Relaxed structures: P-3m1 CaMg2Bi2(0001) on Fm-3m Xe(111)

7 cells of CaMg2Bi2(0001) on 9 of Xe(111), with [41-50] along [10-1]; the film is strained by +3.7% and +3.7% in the plane and −2.3% along its normal. The learned potential PET-MAD placed the film on the substrate, for up to three pairs of terminations. DFT then relaxed up to 6 Å on each side of the interface, with the rest of the substrate held and the rest of the film rigid, and the same atoms of each slab alone.

The interface (42 Bi, 21 Ca, 42 Mg and 54 Xe atoms), relaxed in r2SCAN+rVV10:
159
Lattice="12.9845 0 0 -6.4922 11.2449 0 0 0 56" pbc="T T F"
Xe 2.155 1.24 7.221
Xe 6.484 1.24 7.221
Xe 10.812 1.24 7.221
Xe -0.009 4.989 7.221
Xe 4.32 4.989 7.221
Xe 8.648 4.989 7.221
Xe -2.173 8.737 7.221
Xe 2.155 8.737 7.221
Xe 6.484 8.737 7.221
Xe -0.012 2.498 10.835
Xe 4.316 2.498 10.835
Xe 8.644 2.498 10.835
Xe -2.176 6.246 10.835
Xe 2.152 6.246 10.835
Xe 6.48 6.246 10.835
Xe -4.34 9.995 10.835
Xe -0.012 9.995 10.835
Xe 4.316 9.995 10.835
Xe 0 0 14.445
Xe 4.328 0 14.445
Xe 8.656 0 14.445
Xe -2.164 3.748 14.445
Xe 2.164 3.748 14.445
Xe 6.492 3.748 14.445
Xe -4.328 7.497 14.445
Xe 0 7.497 14.445
Xe 4.328 7.497 14.445
Xe 2.164 1.249 17.979
Xe 6.492 1.249 17.979
Xe 10.82 1.249 17.979
Xe 0 4.998 17.979
Xe 4.328 4.998 17.979
Xe 8.656 4.998 17.979
Xe -2.164 8.746 17.979
Xe 2.164 8.746 17.979
Xe 6.492 8.746 17.979
Xe 0.014 2.501 21.526
Xe 8.646 2.511 21.521
Xe -2.151 6.279 21.53
Xe 4.356 2.489 21.579
Xe 2.178 6.224 21.585
Xe 6.501 6.275 21.585
Xe -4.31 10.008 21.601
Xe -0.011 10 21.587
Xe 4.323 9.98 21.58
Xe -2.137 3.775 24.984
Xe 2.178 3.703 25.114
Xe 6.54 3.805 25.148
Xe 6.448 11.226 25.125
Xe 8.602 0.054 25.153
Xe -4.267 7.516 25.171
Xe 0.058 7.471 25.15
Xe 4.352 7.506 25.308
Xe -2.171 11.225 25.342
Mg -2.23 11.202 28.946
Mg 8.9 1.562 28.997
Mg 0.549 3.17 29
Mg 5.188 4.772 28.996
Mg -3.159 6.38 28.995
Mg 1.475 7.991 28.991
Mg 6.12 9.597 28.996
Bi 1.485 0.494 29.502
Bi 6.116 2.091 29.503
Bi 10.752 3.703 29.522
Bi 2.405 5.315 29.497
Bi 7.04 6.914 29.496
Bi -1.311 8.526 29.5
Bi 3.337 10.127 29.499
Ca 3.335 2.624 31.449
Ca -4.08 9.063 31.448
Ca 0.543 10.666 31.449
Ca 11.682 1.022 31.456
Ca 7.966 4.239 31.456
Ca -0.374 5.851 31.455
Ca 4.26 7.452 31.452
Bi 8.897 1.561 33.231
Bi 0.551 3.169 33.231
Bi 5.186 4.774 33.231
Bi -3.16 6.382 33.231
Bi 1.478 7.989 33.231
Bi 6.117 9.593 33.23
Bi -2.232 11.2 33.235
Mg 1.477 0.491 34.181
Mg 6.115 2.097 34.181
Mg 10.752 3.704 34.181
Mg 2.405 5.31 34.181
Mg 7.042 6.916 34.181
Mg -1.305 8.523 34.181
Mg 3.332 10.129 34.181
Mg 8.898 1.56 36.187
Mg 0.551 3.166 36.187
Mg 5.189 4.773 36.187
Mg -3.159 6.379 36.187
Mg 1.479 7.986 36.187
Mg 6.116 9.592 36.187
Mg -2.231 11.198 36.187
Bi 1.478 0.489 37.124
Bi 6.115 2.096 37.124
Bi 10.752 3.702 37.124
Bi 2.405 5.309 37.124
Bi 7.043 6.915 37.124
Bi -1.305 8.521 37.124
Bi 3.333 10.128 37.124
Ca 11.68 1.025 38.922
Ca 3.333 2.632 38.922
Ca 7.97 4.238 38.922
Ca -0.377 5.845 38.922
Ca 4.26 7.451 38.922
Ca -4.087 9.057 38.922
Ca 0.55 10.664 38.922
Bi 8.896 1.56 40.718
Bi 0.549 3.167 40.718
Bi 5.186 4.773 40.718
Bi -3.161 6.38 40.718
Bi 1.476 7.986 40.718
Bi 6.114 9.592 40.718
Bi -2.233 11.199 40.718
Mg 1.477 0.491 41.655
Mg 6.115 2.097 41.655
Mg 10.752 3.704 41.655
Mg 2.405 5.31 41.655
Mg 7.042 6.916 41.655
Mg -1.305 8.523 41.655
Mg 3.332 10.129 41.655
Mg 8.898 1.56 43.66
Mg 0.551 3.166 43.66
Mg 5.189 4.773 43.66
Mg -3.159 6.379 43.66
Mg 1.479 7.986 43.66
Mg 6.116 9.592 43.66
Mg -2.231 11.198 43.66
Bi 1.478 0.489 44.597
Bi 6.115 2.096 44.597
Bi 10.752 3.702 44.597
Bi 2.405 5.309 44.597
Bi 7.043 6.915 44.597
Bi -1.305 8.521 44.597
Bi 3.333 10.128 44.597
Ca 11.681 1.028 46.385
Ca 3.334 2.634 46.385
Ca 7.972 4.241 46.385
Ca -0.376 5.847 46.385
Ca 4.262 7.454 46.385
Ca -4.085 9.06 46.385
Ca 0.552 10.666 46.385
Bi 8.893 1.561 48.293
Bi 0.545 3.168 48.293
Bi 5.183 4.774 48.293
Bi -3.164 6.38 48.293
Bi 1.473 7.987 48.293
Bi 6.11 9.593 48.293
Bi -2.237 11.2 48.293
Mg 1.473 0.49 48.776
Mg 6.111 2.097 48.776
Mg 10.748 3.703 48.776
Mg 2.401 5.31 48.776
Mg 7.038 6.916 48.776
Mg -1.309 8.523 48.776
Mg 3.328 10.129 48.776

The strained slab of P-3m1 CaMg2Bi2(0001) alone (42 Bi, 21 Ca and 42 Mg atoms), relaxed in r2SCAN+rVV10:
105
Lattice="12.9845 0 0 -6.4922 11.2449 0 0 0 33.6" pbc="T T F"
Mg 8.898 1.562 6.888
Mg 0.55 3.169 6.888
Mg 5.188 4.775 6.888
Mg -3.159 6.382 6.888
Mg 1.478 7.988 6.888
Mg 6.115 9.595 6.888
Mg -2.232 11.201 6.888
Bi 1.477 0.491 7.408
Bi 6.115 2.097 7.408
Bi 10.752 3.704 7.408
Bi 2.405 5.31 7.409
Bi 7.042 6.916 7.408
Bi -1.305 8.523 7.408
Bi 3.332 10.129 7.408
Ca 11.681 1.025 9.347
Ca 3.333 2.631 9.347
Ca 7.971 4.238 9.347
Ca -0.376 5.844 9.347
Ca 4.261 7.451 9.347
Ca -4.086 9.057 9.347
Ca 0.551 10.664 9.347
Bi 8.898 1.561 11.119
Bi 0.551 3.167 11.119
Bi 5.188 4.774 11.119
Bi -3.159 6.38 11.119
Bi 1.478 7.987 11.119
Bi 6.115 9.593 11.119
Bi -2.232 11.199 11.119
Mg 1.477 0.489 12.062
Mg 6.115 2.096 12.062
Mg 10.752 3.702 12.062
Mg 2.405 5.309 12.062
Mg 7.042 6.915 12.062
Mg -1.305 8.521 12.062
Mg 3.332 10.128 12.062
Mg 8.899 1.559 14.068
Mg 0.552 3.165 14.068
Mg 5.189 4.771 14.068
Mg -3.158 6.378 14.068
Mg 1.479 7.984 14.068
Mg 6.116 9.591 14.068
Mg -2.231 11.197 14.068
Bi 1.478 0.488 15.005
Bi 6.115 2.095 15.005
Bi 10.753 3.701 15.005
Bi 2.406 5.307 15.005
Bi 7.043 6.914 15.005
Bi -1.304 8.52 15.005
Bi 3.333 10.127 15.005
Ca 11.68 1.024 16.803
Ca 3.333 2.63 16.803
Ca 7.97 4.237 16.803
Ca -0.377 5.843 16.803
Ca 4.26 7.45 16.803
Ca -4.087 9.056 16.803
Ca 0.55 10.662 16.803
Bi 8.896 1.559 18.599
Bi 0.549 3.165 18.599
Bi 5.186 4.772 18.599
Bi -3.161 6.378 18.599
Bi 1.477 7.985 18.599
Bi 6.114 9.591 18.599
Bi -2.233 11.198 18.599
Mg 1.477 0.489 19.536
Mg 6.115 2.096 19.536
Mg 10.752 3.702 19.536
Mg 2.405 5.309 19.536
Mg 7.042 6.915 19.536
Mg -1.305 8.521 19.536
Mg 3.332 10.128 19.536
Mg 8.899 1.559 21.541
Mg 0.552 3.165 21.541
Mg 5.189 4.771 21.541
Mg -3.158 6.378 21.541
Mg 1.479 7.984 21.541
Mg 6.116 9.591 21.541
Mg -2.231 11.197 21.541
Bi 1.478 0.488 22.478
Bi 6.115 2.095 22.478
Bi 10.753 3.701 22.478
Bi 2.406 5.307 22.478
Bi 7.043 6.914 22.478
Bi -1.304 8.52 22.478
Bi 3.333 10.127 22.478
Ca 11.682 1.027 24.266
Ca 3.335 2.633 24.266
Ca 7.972 4.239 24.266
Ca -0.375 5.846 24.266
Ca 4.262 7.452 24.266
Ca -4.085 9.059 24.266
Ca 0.552 10.665 24.266
Bi 8.893 1.56 26.174
Bi 0.546 3.166 26.174
Bi 5.183 4.773 26.174
Bi -3.164 6.379 26.174
Bi 1.473 7.986 26.174
Bi 6.11 9.592 26.174
Bi -2.237 11.198 26.174
Mg 1.474 0.489 26.657
Mg 6.111 2.095 26.657
Mg 10.748 3.702 26.657
Mg 2.401 5.308 26.657
Mg 7.038 6.915 26.657
Mg -1.309 8.521 26.657
Mg 3.329 10.128 26.657
